Relaxed point defects in Tl2In2S3Se (Fmm2)

Each is one defect in a periodic cell, named by the atoms that it adds and removes. Nearby atoms may have rearranged, and its site needn't be the most stable one. Unless it was free, the lattice is the bulk crystal's, which may come from another functional.

One interstitial Tl atom (In12S18Se6Tl13, charge +1), loosely relaxed in r2SCAN+rVV10:
49
Lattice="0 0 -11.09 11.1675 0 0 0 -10.0678 -5.545" pbc="T T T"
Se 0.014 -6.779 -14.684
Tl 8.91 -9.754 -13.866
Tl 2.832 -8.298 -13.921
Tl 7.824 -7.084 -13.827
Tl 2.798 -4.926 -13.801
S 0.195 -3.396 -12.888
S 5.268 -6.716 -12.813
In 0.146 -8.39 -11.054
S 3.712 -3.361 -11.071
S 7.434 -3.379 -11.15
In 0.064 -1.666 -11.108
In 5.566 -1.709 -11.145
In 5.492 -8.46 -11.028
S 9.414 -6.764 -11.043
S 1.971 -6.718 -11.041
In 0.103 -5.081 -11.017
In 5.567 -5.019 -11.007
Se 5.643 -0.017 -9.173
Se 5.646 -6.755 -9.07
Se 0.035 -3.334 -9.102
Tl 8.454 -8.449 -8.505
Tl 8.063 -2.444 -8.379
Tl 2.863 -1.585 -8.398
Tl 2.774 -8.279 -8.308
Tl 2.851 -4.926 -8.298
Tl 8.587 -5.394 -8.129
S 0.083 -6.703 -7.431
S 5.484 -3.382 -7.383
S 0.354 -0.017 -7.329
S 1.916 -10.063 -5.553
In 0.038 -8.426 -5.617
In 5.586 -8.413 -5.633
S 3.72 -6.764 -5.556
S 7.45 -6.723 -5.65
In 0.168 -5.062 -5.552
In 5.559 -5.093 -5.559
S 9.431 -3.407 -5.612
In 0.133 -1.752 -5.554
S 1.994 -3.395 -5.529
In 5.51 -1.704 -5.537
S 3.66 -0.058 -5.517
S 7.386 -0.033 -5.531
Se 5.63 -3.431 -3.572
Se 0.004 -0.078 -3.57
Tl 8.889 -4.358 -2.856
Tl 2.855 -1.569 -2.77
Tl 8.148 -1.444 -2.846
S 5.578 -0.03 -1.91
S 9.356 -0.029 -0.159

One interstitial Tl atom (In12S18Se6Tl13, charge +2, atomic moments summing to 0.7 μB), loosely relaxed in r2SCAN+rVV10:
49
Lattice="0 0 -11.09 11.1675 0 0 0 -10.0678 -5.545" pbc="T T T"
S 1.987 -10.054 -16.593
Se 11.151 -6.781 -14.59
Tl 8.164 -8.155 -14.006
Tl 2.841 -8.386 -13.809
Tl 2.794 -5.068 -13.782
S 0.055 -3.408 -12.965
S 5.538 -6.774 -12.873
S 7.316 -3.381 -11.403
In 5.388 -1.698 -11.291
In 0.204 -1.689 -11.194
S 9.321 -6.765 -11.084
In 5.476 -5.057 -11.067
In 11.152 -5.072 -11.082
S 3.615 -3.4 -11.071
In 5.319 -8.36 -10.98
In 0.072 -8.339 -11.011
S 1.911 -6.678 -11.01
S 7.188 -9.992 -10.556
Tl 8.307 -1.941 -9.424
Se 5.648 -0.12 -9.203
Se 11.161 -3.32 -9.148
Se 0.01 -10.064 -9.036
Se 5.558 -6.651 -9.038
Tl 2.919 -1.716 -8.358
Tl 8.429 -8.15 -8.269
Tl 2.766 -5.041 -8.29
Tl 2.725 -8.37 -8.231
Tl 8.409 -4.866 -7.903
S 5.555 -10.014 -7.462
S 0.04 -6.701 -7.323
S 5.673 -3.314 -7.299
S 0.241 -0.023 -7.258
Tl 8.774 -0.87 -6.891
In 5.528 -8.392 -5.58
In 0.104 -8.415 -5.502
S 3.67 -6.75 -5.508
S 7.395 -6.713 -5.48
In 0.174 -5.059 -5.469
In 5.496 -5.062 -5.502
S 2.102 -3.471 -5.464
S 3.587 -0.056 -5.527
S 9.539 -3.295 -5.449
In 0.411 -1.723 -5.375
In 5.429 -1.716 -5.419
Se 5.57 -3.429 -3.475
Tl 8.493 -4.88 -2.811
Tl 2.85 -1.664 -2.712
Tl 8.451 -1.556 -2.721
S 9.421 -0.059 -0.097

One interstitial In atom (In13S18Se6Tl12, charge +3), loosely relaxed in r2SCAN+rVV10:
49
Lattice="0 0 -11.09 11.1675 0 0 0 -10.0678 -5.545" pbc="T T T"
S 1.876 -10.042 -16.566
Se 11.134 -6.684 -14.665
Tl 8.233 -8.207 -14.008
Tl 2.774 -8.319 -13.911
Tl 2.838 -5.023 -13.836
Tl 8.522 -4.933 -13.755
S 5.596 -6.687 -12.939
S 0.05 -3.342 -12.924
In 5.36 -1.689 -11.33
In 5.408 -8.379 -11.156
S 7.387 -3.26 -11.197
S 1.897 -6.743 -11.066
In 0.066 -5.045 -11.082
In 5.552 -5.042 -11.062
S 3.648 -3.433 -11.074
In 0.063 -1.678 -11.076
S 9.313 -0.047 -11.102
S 9.292 -6.654 -11.047
In 11.135 -8.291 -10.924
Tl 7.993 -1.714 -9.2
Se 5.548 -0.087 -9.235
Se 5.626 -6.757 -9.131
Se 0.003 -3.364 -9.087
Se 0.007 -9.99 -8.929
Tl 2.833 -1.703 -8.354
Tl 2.768 -8.336 -8.302
Tl 2.876 -5.045 -8.306
Tl 8.336 -8.293 -8.209
Tl 8.495 -4.995 -8.235
S 5.55 -10.019 -7.51
S 11.159 -6.706 -7.4
S 5.653 -3.366 -7.335
S 0.004 -0.092 -7.123
In 8.967 -1.201 -6.75
In 5.557 -8.37 -5.639
In 0.197 -5.037 -5.605
S 3.639 -0.036 -5.554
In 0.005 -8.39 -5.541
S 7.467 -6.76 -5.514
S 3.719 -6.718 -5.53
In 5.615 -5.08 -5.503
S 2.128 -3.467 -5.5
In 5.404 -1.76 -5.469
S 9.547 -3.205 -5.358
S 7.322 -0.05 -5.318
In 0.533 -1.696 -5.138
Se 5.606 -3.415 -3.486
Tl 8.4 -1.601 -2.702
Tl 2.814 -1.642 -2.552

One interstitial In atom (In13S18Se6Tl12, charge +1), loosely relaxed in r2SCAN+rVV10:
49
Lattice="0 0 -11.09 11.1675 0 0 0 -10.0678 -5.545" pbc="T T T"
Se 11.164 -6.755 -14.648
Tl 8.274 -5.52 -13.87
Tl 2.854 -8.286 -13.836
Tl 8.325 -8.533 -13.67
S 5.566 -6.761 -12.944
S 9.347 -6.747 -11.177
In 0.057 -5.09 -11.161
S 7.415 -3.41 -11.159
In 0.087 -1.703 -11.164
In 0.078 -8.406 -11.101
In 5.545 -8.424 -11.067
S 1.918 -6.737 -11.094
In 5.503 -5.053 -11.141
S 3.671 -3.38 -11.115
In 5.548 -1.748 -11.112
S 9.345 -0.058 -11.108
S 1.921 -0.041 -11.078
Se 0.004 -3.414 -9.178
Se 5.565 -6.716 -9.121
Se 5.61 -0.091 -9.114
Tl 8.638 -1.461 -8.485
Tl 8.078 -4.38 -8.406
In 8.091 -9.938 -8.267
Tl 2.786 -8.298 -8.266
Tl 8.721 -7.216 -8.308
Tl 2.81 -4.927 -8.338
Tl 2.742 -1.57 -8.33
S 5.506 -10.057 -7.364
S 5.482 -3.368 -7.406
S 0.046 -0.005 -7.412
S 0.199 -6.747 -7.341
In 5.535 -5.079 -5.579
S 9.348 -3.384 -5.613
In 0.048 -1.717 -5.586
In 5.565 -1.68 -5.586
S 3.707 -0.022 -5.562
In 0.06 -8.461 -5.513
In 5.581 -8.39 -5.483
S 3.705 -6.76 -5.539
S 7.429 -6.718 -5.504
In 0.047 -5.038 -5.532
S 1.902 -3.375 -5.54
S 7.44 -0.005 -5.533
Se 5.568 -3.382 -3.604
Se 0.01 -0.044 -3.591
Tl 2.781 -4.935 -2.819
Tl 8.561 -2.604 -2.833
Tl 2.832 -1.566 -2.838
S 0.114 -3.388 -1.901

One interstitial In atom (In13S18Se6Tl12, charge +2, atomic moments summing to 0.6 μB), loosely relaxed in r2SCAN+rVV10:
49
Lattice="0 0 -11.09 11.1675 0 0 0 -10.0678 -5.545" pbc="T T T"
Se 11.125 -6.777 -14.653
Tl 8.225 -5.552 -13.929
Tl 2.859 -8.289 -13.82
Tl 8.359 -8.578 -13.59
S 5.599 -6.786 -12.923
S 3.696 -3.35 -11.153
In 0.102 -1.701 -11.221
In 0.067 -8.398 -11.1
S 9.323 -6.757 -11.145
S 1.896 -6.722 -11.067
In 0.02 -5.086 -11.149
In 5.508 -5.045 -11.149
S 7.44 -3.418 -11.12
In 5.593 -1.741 -11.112
S 1.913 -0.023 -11.091
In 5.556 -8.412 -11.012
S 7.471 -10.062 -10.937
Se 11.145 -3.369 -9.199
Se 5.547 -6.674 -9.095
Se 5.605 -0.07 -9.127
Tl 8.639 -1.477 -8.581
Tl 8.026 -4.423 -8.354
Tl 2.75 -1.569 -8.352
In 8.17 -9.97 -8.264
Tl 2.795 -8.302 -8.277
Tl 8.725 -7.242 -8.301
Tl 2.781 -4.896 -8.344
S 5.662 -10.045 -7.391
S 0.165 -6.716 -7.361
S 5.518 -3.333 -7.397
S 0.053 -0.001 -7.404
S 3.706 -6.783 -5.568
In 5.507 -5.073 -5.588
S 9.312 -3.39 -5.614
In 0.01 -1.721 -5.598
S 3.736 -0.024 -5.563
In 0.056 -8.446 -5.542
In 5.617 -8.373 -5.488
S 7.44 -6.678 -5.512
In 0.024 -5.033 -5.514
S 1.875 -3.363 -5.518
In 5.592 -1.678 -5.542
Se 5.555 -3.401 -3.589
Se 11.087 -0.046 -3.58
Tl 2.839 -1.569 -2.854
Tl 2.768 -4.971 -2.815
Tl 8.576 -2.653 -2.832
S 0.098 -3.418 -1.927
S 9.332 -0.053 -0.127

S in place of one Tl atom (In12S19Se6Tl11, charge +1), relaxed in r2SCAN+rVV10:
48
Lattice="0 0 -11.09 11.1675 0 0 0 -10.0678 -5.545" pbc="T T T"
Se 5.083 -9.819 -14.843
S 2.871 -9.36 -14.795
Se 11.115 -6.76 -14.612
Tl 8.415 -8.339 -13.887
Tl 2.873 -5.584 -13.893
Tl 8.398 -4.924 -13.657
S 5.682 -6.606 -12.957
S 0.039 -3.289 -12.786
In 0.107 -8.378 -11.22
In 5.553 -8.367 -11.218
In 5.427 -1.691 -11.247
S 3.718 -10.056 -11.119
S 7.455 -9.992 -11.072
S 1.945 -6.717 -11.065
S 9.371 -6.737 -11.145
In 5.555 -4.965 -11.083
S 3.642 -3.364 -11.087
In 0.08 -5.074 -11.026
S 7.36 -3.215 -10.969
In 11.136 -1.708 -10.885
Se 5.592 -6.737 -9.159
Se 0.025 -9.992 -9.104
Se 11.123 -3.431 -8.992
Tl 2.852 -8.498 -8.558
Tl 8.498 -8.287 -8.523
Tl 2.868 -5.148 -8.213
Tl 8.285 -5 -8.25
Tl 8.369 -1.63 -8.101
Tl 2.782 -1.973 -7.899
S 5.656 -10.042 -7.471
S 0.025 -6.587 -7.371
S 11.146 -0.08 -7.391
S 5.686 -3.253 -7.27
In 5.62 -8.185 -5.869
S 3.761 -6.576 -5.666
In 11.12 -8.281 -5.6
S 9.406 -10.04 -5.535
S 1.984 -9.94 -5.483
S 7.511 -6.644 -5.51
In 5.653 -4.96 -5.46
In 11.075 -4.987 -5.458
S 9.236 -3.311 -5.47
In 11.122 -1.679 -5.475
In 5.618 -1.599 -5.388
S 1.801 -3.368 -5.339
Se 5.57 -3.329 -3.446
Tl 2.694 -1.948 -2.779
Tl 8.444 -1.603 -2.667

S in place of one In atom (In11S19Se6Tl12, charge +1), loosely relaxed in r2SCAN+rVV10:
48
Lattice="0 0 -11.09 11.1675 0 0 0 -10.0678 -5.545" pbc="T T T"
Se 0.061 -6.503 -14.208
Tl 8.474 -8.374 -13.832
Tl 2.734 -8.205 -13.758
Tl 8.341 -5.065 -13.768
S 5.574 -6.675 -12.931
In 11.161 -5.133 -11.288
S 7.46 -10.059 -11.118
In 11.165 -8.458 -11.106
In 5.589 -8.394 -11.134
In 5.596 -4.979 -11.102
S 7.48 -3.319 -11.077
In 11.126 -1.775 -11.116
In 5.613 -1.671 -11.122
S 1.861 -6.782 -10.997
S 9.3 -6.794 -11.029
S 3.729 -3.313 -11.04
Se 11.155 -3.456 -9.185
Se 5.586 -6.714 -9.131
Se 5.594 -0.008 -9.108
Tl 8.316 -8.434 -8.374
Tl 2.822 -8.273 -8.364
Tl 8.333 -5.078 -8.272
Tl 2.877 -4.884 -8.324
Tl 8.329 -1.704 -8.258
Tl 2.818 -1.519 -8.299
S 5.575 -10.009 -7.369
S 5.592 -3.36 -7.4
S 0.007 -0.04 -7.445
S 11.145 -7.172 -6.93
S 9.445 -9.94 -5.72
In 0.014 -1.791 -5.664
S 1.574 -9.85 -5.61
S 1.874 -3.454 -5.578
S 9.333 -3.478 -5.563
In 5.585 -1.649 -5.593
S 3.715 -0.004 -5.565
In 5.555 -8.335 -5.516
S 3.698 -6.679 -5.519
S 7.445 -6.699 -5.516
In 5.58 -5.047 -5.53
S 11.077 -8.613 -5.449
In 0.032 -5.124 -5.226
Se 5.616 -3.308 -3.586
Se 0.014 -0.129 -3.636
Tl 8.388 -1.739 -2.986
Tl 2.835 -1.575 -2.924
Tl 2.815 -4.863 -2.716
S 0.014 -3.303 -1.901

Se in place of one Tl atom (In12S18Se7Tl11, charge +1), relaxed in r2SCAN+rVV10:
48
Lattice="0 0 -11.09 11.1675 0 0 0 -10.0678 -5.545" pbc="T T T"
S 1.95 -9.924 -16.473
Se 5.233 -9.88 -14.774
Se 11.065 -6.682 -14.567
Se 2.829 -9.531 -14.43
Tl 8.345 -8.253 -13.949
Tl 2.853 -5.607 -13.839
Tl 8.366 -4.839 -13.618
S 0.038 -10.043 -13.018
S 5.69 -6.552 -12.959
S 0.042 -3.251 -12.791
S 3.738 -10.009 -11.285
In 0.042 -8.321 -11.241
In 5.597 -8.335 -11.236
In 5.468 -1.663 -11.232
S 7.467 -9.982 -11.078
S 1.909 -6.692 -11.054
S 9.332 -6.673 -11.135
S 3.657 -3.329 -11.12
In 0.061 -5.029 -11.021
In 5.554 -4.948 -11.045
S 7.376 -3.218 -10.962
In 11.129 -1.661 -10.894
Se 0.009 -9.989 -9.182
Se 5.58 -6.742 -9.152
Se 11.095 -3.385 -8.994
Tl 2.888 -8.721 -8.654
Tl 8.498 -8.235 -8.448
Tl 8.279 -4.958 -8.246
Tl 2.727 -5.495 -8.147
Tl 2.934 -2.422 -8.108
Tl 8.39 -1.549 -8.148
S 5.658 -10.015 -7.458
S 11.151 -6.59 -7.32
S 5.757 -3.297 -7.285
In 5.591 -8.218 -5.79
S 9.399 -9.995 -5.562
S 3.727 -6.625 -5.57
In 0.067 -1.64 -5.602
In 11.144 -8.258 -5.509
S 7.474 -6.641 -5.497
S 9.281 -3.215 -5.524
In 5.616 -1.581 -5.47
In 5.608 -4.971 -5.44
In 11.055 -4.942 -5.433
S 1.838 -3.378 -5.361
Se 5.543 -3.27 -3.487
Tl 2.669 -2.019 -2.763
Tl 8.457 -1.549 -2.777

Se in place of one In atom (In11S18Se7Tl12, charge +1), loosely relaxed in r2SCAN+rVV10:
48
Lattice="0 0 -11.09 11.1675 0 0 0 -10.0678 -5.545" pbc="T T T"
Se 0.089 -6.744 -14.636
Tl 8.345 -8.427 -13.753
Tl 8.38 -5.083 -13.848
Tl 2.83 -8.332 -13.72
S 5.589 -6.705 -12.906
S 0.018 -3.374 -12.946
S 7.452 -10.059 -11.07
In 5.576 -8.408 -11.074
In 11.155 -8.414 -11.074
S 1.873 -6.759 -11.066
S 9.324 -6.723 -11.075
In 0.036 -5.078 -11.114
In 5.61 -5.001 -11.08
S 7.493 -3.352 -11.075
S 3.735 -3.342 -11.077
In 5.627 -1.703 -11.123
In 11.022 -1.736 -11.11
S 9.162 -0.105 -11.081
Se 5.594 -6.716 -9.1
Se 0.034 -3.384 -9.113
Se 5.575 -0.024 -9.122
Tl 8.318 -8.438 -8.304
Tl 2.777 -8.315 -8.314
Tl 8.421 -5.082 -8.309
Tl 2.887 -4.967 -8.281
Tl 8.325 -1.732 -8.264
Tl 2.826 -1.64 -8.273
S 5.565 -10.039 -7.371
S 0.143 -6.699 -7.378
S 5.603 -3.343 -7.391
S 11.162 -0.004 -7.39
In 5.627 -5.063 -5.57
In 5.591 -1.662 -5.559
In 11.162 -1.712 -5.577
S 1.503 -9.8 -5.542
In 5.586 -8.354 -5.532
Se 10.922 -8.416 -5.547
S 3.739 -6.686 -5.523
S 7.492 -6.728 -5.525
In 0.083 -5.016 -5.528
S 9.337 -3.424 -5.539
S 1.914 -3.322 -5.526
S 3.713 -0.019 -5.531
Se 5.6 -3.369 -3.575
Se 11.152 -0.055 -3.557
Tl 8.367 -1.739 -2.86
Tl 2.858 -4.961 -2.757
Tl 2.828 -1.608 -2.834

Tl in place of one S atom (In12S17Se6Tl13, charge +1), loosely relaxed in r2SCAN+rVV10:
48
Lattice="0 0 -11.09 11.1675 0 0 0 -10.0678 -5.545" pbc="T T T"
Tl 11.001 -9.692 -13.654
Tl 2.905 -8.266 -13.646
Tl 8.132 -8.209 -13.642
S 5.528 -6.826 -12.881
In 0.002 -5.031 -11.294
In 11.133 -1.686 -11.275
In 5.595 -5.053 -11.117
S 3.738 -3.393 -11.098
S 7.468 -3.409 -11.078
In 5.617 -1.756 -11.079
S 9.249 -0.05 -11.091
In 5.541 -8.472 -10.958
S 1.832 -6.717 -11.014
S 9.329 -6.721 -11.033
S 1.794 -0.007 -10.959
In 11.157 -7.955 -9.922
Se 11.162 -3.355 -9.245
Se 5.565 -6.713 -9.053
Se 5.599 -0.101 -9.035
Tl 2.762 -5.018 -8.457
Tl 8.44 -5.054 -8.431
Tl 2.85 -1.724 -8.301
Tl 8.289 -1.745 -8.231
Tl 8.15 -8.457 -8.057
Tl 2.957 -8.409 -8
S 0.015 -6.754 -7.488
S 5.605 -3.369 -7.452
S 5.574 -10.058 -7.307
In 0.145 -1.621 -5.873
In 11.087 -8.432 -5.654
In 5.574 -5.108 -5.663
In 0.04 -4.934 -5.643
S 9.319 -3.384 -5.561
In 5.571 -1.721 -5.586
S 3.71 -6.783 -5.474
S 7.444 -6.771 -5.521
S 1.988 -3.459 -5.549
S 3.699 -0.073 -5.484
S 7.426 -0.035 -5.523
In 5.578 -8.423 -5.409
Se 11.156 -6.686 -3.734
Se 5.591 -3.454 -3.631
Se 0.046 -0.233 -3.469
Tl 2.781 -4.95 -2.972
Tl 8.441 -4.961 -3.033
Tl 8.395 -1.667 -2.945
Tl 2.875 -1.645 -2.815
S 0.012 -3.356 -2.01

Tl in place of one S atom (In12S17Se6Tl13, charge +3), loosely relaxed in r2SCAN+rVV10:
48
Lattice="0 0 -11.09 11.1675 0 0 0 -10.0678 -5.545" pbc="T T T"
Se 0.066 -6.752 -14.72
Tl 8.627 -5.043 -13.865
Tl 2.638 -8.357 -13.686
Tl 8.266 -8.373 -13.557
S 11.147 -10.051 -12.871
S 5.602 -6.72 -12.937
In 10.14 -2.126 -11.161
S 7.319 -10.023 -11.065
In 5.397 -8.39 -11.086
S 2 -6.829 -11.05
S 9.425 -6.652 -11.067
In 0.252 -5.09 -11.145
In 5.758 -5.036 -11.127
S 3.941 -3.342 -11.112
S 7.675 -3.33 -11.1
In 5.841 -1.689 -11.107
S 8.962 -0.012 -11.083
In 0.016 -8.393 -11.005
Tl 2.691 -0.367 -11.008
Se 0.059 -3.351 -9.168
Se 5.59 -6.693 -9.115
Se 5.489 -0.035 -9.113
Tl 8.177 -8.4 -8.543
Tl 3.069 -4.93 -8.406
Tl 2.653 -8.243 -8.285
Tl 8.648 -5.053 -8.347
Tl 2.66 -1.707 -7.974
Tl 8.323 -1.691 -8.018
S 11.158 -6.649 -7.403
S 5.644 -3.317 -7.406
S 5.461 -10.037 -7.335
In 10.098 -7.945 -5.599
In 0.23 -4.976 -5.558
In 5.768 -5.022 -5.604
In 5.707 -8.371 -5.497
S 7.619 -6.78 -5.537
S 3.891 -6.673 -5.528
S 9.415 -3.418 -5.52
S 1.983 -3.225 -5.505
In 5.486 -1.674 -5.545
In 11.157 -1.656 -5.473
S 3.592 -0.046 -5.484
Se 5.646 -3.39 -3.573
Se 11.151 -0.01 -3.453
Tl 8.293 -1.674 -3.067
Tl 2.733 -1.735 -2.943
Tl 3.092 -5.076 -2.805
S 0.039 -3.382 -1.888

Tl in place of one S atom (In12S17Se6Tl13, charge -1), relaxed in r2SCAN+rVV10:
48
Lattice="0 0 -11.09 11.1675 0 0 0 -10.0678 -5.545" pbc="T T T"
Se 11.076 -6.676 -14.586
Tl 8.438 -8.322 -14.083
Tl 8.409 -4.937 -13.749
Tl 2.772 -8.366 -13.587
S 5.528 -6.756 -12.945
S 11.108 -3.418 -12.933
S 3.815 -10.053 -11.086
In 5.781 -8.428 -11.131
In 11.052 -8.403 -11.066
S 1.81 -6.78 -11.084
S 9.233 -6.739 -11.066
In 5.475 -5.064 -11.111
In 11.103 -5.076 -11.113
S 3.669 -3.383 -11.097
S 7.37 -3.417 -11.064
In 5.548 -1.708 -11.134
In 0.25 -1.627 -11.034
S 9.301 -0.011 -11.047
Se 5.591 -6.773 -9.129
Se 11.088 -3.494 -9.067
Se 5.627 -0.049 -9.097
Tl 2.984 -8.381 -8.55
Tl 8.454 -1.594 -8.453
Tl 8.309 -4.954 -8.374
Tl 2.799 -1.803 -8.283
Tl 2.523 -5.131 -8.159
Tl 8.524 -8.315 -8.039
S 5.765 -10.06 -7.415
S 11.019 -6.604 -7.382
S 5.536 -3.32 -7.393
S 0.016 -0.02 -7.355
Tl 2.68 -9.985 -5.614
In 0.23 -8.436 -5.557
In 5.56 -5.013 -5.556
In 5.707 -1.662 -5.554
In 5.603 -8.383 -5.541
S 3.752 -6.692 -5.532
S 7.429 -6.675 -5.518
In 10.98 -5.03 -5.496
S 1.765 -3.388 -5.521
S 9.189 -3.314 -5.49
In 11.07 -1.71 -5.525
S 7.573 -0.037 -5.545
Se 5.532 -3.33 -3.559
Se 0.048 -0.027 -3.534
Tl 2.611 -5.04 -2.871
Tl 2.799 -1.743 -2.867
Tl 8.426 -1.612 -2.556

Tl in place of one S atom (In12S17Se6Tl13, charge -3), loosely relaxed in r2SCAN+rVV10:
48
Lattice="0 0 -11.09 11.1675 0 0 0 -10.0678 -5.545" pbc="T T T"
Se 11.053 -6.686 -14.681
Se 5.744 -9.989 -14.639
Tl 2.731 -8.351 -14.178
Tl 8.486 -8.334 -14.047
Tl 2.733 -5.357 -13.746
Tl 8.422 -4.958 -13.745
S 0.009 -10.066 -12.928
S 5.72 -6.621 -12.945
S 10.962 -3.397 -12.805
S 3.778 -10.034 -11.171
In 5.684 -8.39 -11.21
In 11.14 -8.36 -11.117
S 9.232 -6.753 -11.06
In 5.624 -5.013 -11.055
In 5.387 -1.609 -11.098
S 1.796 -6.671 -10.994
In 11.069 -5.051 -10.98
S 3.701 -3.462 -10.979
S 7.357 -3.239 -11.015
In 0.204 -1.593 -10.941
Se 5.613 -6.778 -9.143
Se 11.068 -3.451 -8.959
Tl 2.903 -8.675 -8.554
Tl 8.365 -1.589 -8.404
Tl 8.312 -4.961 -8.276
Tl 8.503 -8.35 -8.195
Tl 2.622 -5.108 -8.208
Tl 2.721 -1.656 -8.224
S 5.824 -10.037 -7.442
S 11.026 -6.588 -7.445
S 5.575 -3.289 -7.347
In 0.282 -8.45 -5.695
In 5.694 -8.352 -5.62
S 3.812 -6.697 -5.631
In 11.006 -5.011 -5.559
S 1.751 -3.393 -5.553
In 11.083 -1.712 -5.566
S 9.331 -10.001 -5.527
S 7.503 -6.628 -5.538
In 5.606 -4.994 -5.523
S 9.183 -3.318 -5.473
In 5.627 -1.629 -5.484
S 7.505 0 -5.538
Se 0.023 -0.015 -3.589
Se 5.589 -3.341 -3.524
Tl 2.535 -2.217 -2.557
Tl 8.421 -1.634 -2.506
Tl 2.617 -0.066 -0.126

Tl in place of one S atom (In12S17Se6Tl13, charge +2, atomic moments summing to 0.6 μB), relaxed in r2SCAN+rVV10:
48
Lattice="0 0 -11.09 11.1675 0 0 0 -10.0678 -5.545" pbc="T T T"
Se 11.162 -6.76 -14.791
Tl 11.118 -9.938 -13.728
Tl 2.931 -8.268 -13.654
Tl 8.162 -8.273 -13.612
S 5.552 -6.8 -12.89
In 11.161 -5.004 -11.301
In 11.15 -1.698 -11.273
In 5.605 -5.032 -11.129
S 3.731 -3.375 -11.103
S 7.481 -3.383 -11.085
In 5.616 -1.745 -11.09
In 5.539 -8.465 -10.998
S 1.849 -6.672 -11.038
S 9.318 -6.69 -11.041
S 1.812 -0.008 -11.001
S 9.286 -0.045 -11.045
In 0.001 -7.912 -9.979
Se 0.007 -3.343 -9.228
Se 5.58 -6.708 -9.088
Se 5.593 -0.091 -9.035
Tl 8.449 -5.053 -8.456
Tl 2.749 -5.024 -8.488
Tl 8.209 -1.771 -8.266
Tl 2.971 -1.744 -8.317
Tl 8.117 -8.42 -8.078
Tl 3.002 -8.377 -8.036
S 0.007 -6.762 -7.522
S 5.595 -3.326 -7.445
S 5.576 -10.039 -7.308
In 11.114 -8.438 -5.689
In 5.569 -5.087 -5.666
In 0.038 -5.01 -5.636
S 1.923 -3.421 -5.586
S 9.313 -3.419 -5.58
In 0.045 -1.738 -5.639
In 5.564 -1.689 -5.561
S 3.705 -6.762 -5.48
S 7.439 -6.746 -5.51
S 3.676 -0.057 -5.496
S 7.435 -0.027 -5.5
In 5.577 -8.398 -5.398
Se 5.577 -3.438 -3.622
Se 0.009 -0.197 -3.501
Tl 8.402 -4.976 -2.978
Tl 2.788 -4.947 -2.92
Tl 8.303 -1.653 -2.852
Tl 2.897 -1.624 -2.776
S -0.001 -3.339 -2.023

Tl in place of one S atom (In12S17Se6Tl13, charge -2, atomic moments summing to 0.5 μB), relaxed in r2SCAN+rVV10:
48
Lattice="0 0 -11.09 11.1675 0 0 0 -10.0678 -5.545" pbc="T T T"
S 9.307 -10.034 -16.606
Se 5.702 -10.037 -14.651
Se 11.08 -6.686 -14.646
Tl 8.459 -8.307 -14.083
Tl 2.792 -8.354 -14.036
Tl 2.671 -5.187 -13.791
Tl 8.453 -4.937 -13.721
S 5.64 -6.675 -12.953
S 11.04 -3.434 -12.844
In 5.708 -8.413 -11.193
S 3.767 -10.033 -11.142
In 11.131 -8.394 -11.138
S 9.264 -6.763 -11.055
In 5.575 -5.037 -11.08
In 5.459 -1.662 -11.107
S 1.808 -6.719 -11.043
In 11.098 -5.062 -10.986
S 3.687 -3.44 -11.032
S 7.373 -3.313 -11.025
In 0.195 -1.607 -10.978
Se 5.614 -6.784 -9.146
Se 11.07 -3.447 -8.982
Tl 2.909 -8.548 -8.583
Tl 8.375 -1.578 -8.395
Tl 8.303 -4.945 -8.283
Tl 8.52 -8.324 -8.185
Tl 2.62 -5.142 -8.166
Tl 2.731 -1.722 -8.239
S 11.027 -6.594 -7.431
S 0.021 -0.021 -7.41
S 5.549 -3.314 -7.343
Tl 2.633 -10.062 -5.63
In 0.249 -8.441 -5.647
In 5.668 -8.372 -5.615
S 3.794 -6.699 -5.564
In 11.088 -1.706 -5.562
S 7.476 -6.649 -5.54
In 5.594 -5.001 -5.497
In 11.011 -5.022 -5.539
S 1.76 -3.391 -5.537
S 9.204 -3.317 -5.479
In 5.624 -1.64 -5.498
S 7.515 -0.028 -5.545
Se 0.029 -0.014 -3.571
Se 5.559 -3.325 -3.515
Tl 2.593 -2.016 -2.645
Tl 8.406 -1.607 -2.533
S 5.782 -0.001 -1.892

Tl in place of one Se atom (In12S18Se5Tl13, charge +1), loosely relaxed in r2SCAN+rVV10:
48
Lattice="0 0 -11.09 11.1675 0 0 0 -10.0678 -5.545" pbc="T T T"
Se 5.568 -10.055 -14.657
Se 11.158 -6.547 -14.626
Tl 8.37 -8.411 -13.976
Tl 2.783 -8.443 -13.882
Tl 8.397 -5.094 -13.753
Tl 2.728 -5.136 -13.74
S 5.576 -6.654 -12.989
S 11.165 -3.243 -12.694
In 11.152 -8.598 -11.212
In 5.567 -8.413 -11.238
S 7.439 -10.065 -11.149
S 1.827 -6.823 -11.127
S 9.307 -6.839 -11.139
In 5.601 -5.021 -11.106
S 3.721 -3.375 -11.055
S 7.451 -3.343 -11.101
In 5.574 -1.699 -11.057
In 11.142 -5.143 -11.049
In 11.159 -1.622 -10.674
Se 5.581 -6.8 -9.156
Se 11.147 -3.554 -8.964
Tl 8.288 -8.36 -8.559
Tl 2.966 -8.444 -8.364
Tl 2.754 -5.104 -8.281
Tl 2.81 -1.74 -8.27
Tl 8.382 -5.063 -8.163
Tl 8.293 -1.728 -8.25
S 11.145 -0.021 -7.904
S 5.558 -3.382 -7.379
S 0.005 -6.641 -7.304
In 11.107 -1.406 -5.779
S 9.338 -10.001 -5.613
In 5.606 -8.364 -5.558
S 3.707 -6.742 -5.595
In 5.576 -1.665 -5.583
S 3.712 -0.006 -5.565
S 1.87 -10.023 -5.533
S 7.456 -6.691 -5.529
In 5.556 -5.07 -5.542
In 0.002 -4.831 -5.53
S 9.3 -3.164 -5.518
S 1.79 -3.095 -5.456
In 0.032 -8.302 -5.425
Se 5.604 -3.342 -3.565
Tl 2.989 -1.86 -2.702
Tl 8.204 -1.76 -2.671
Tl 0.054 -0.319 -2.6
S 5.601 -0.007 -1.843
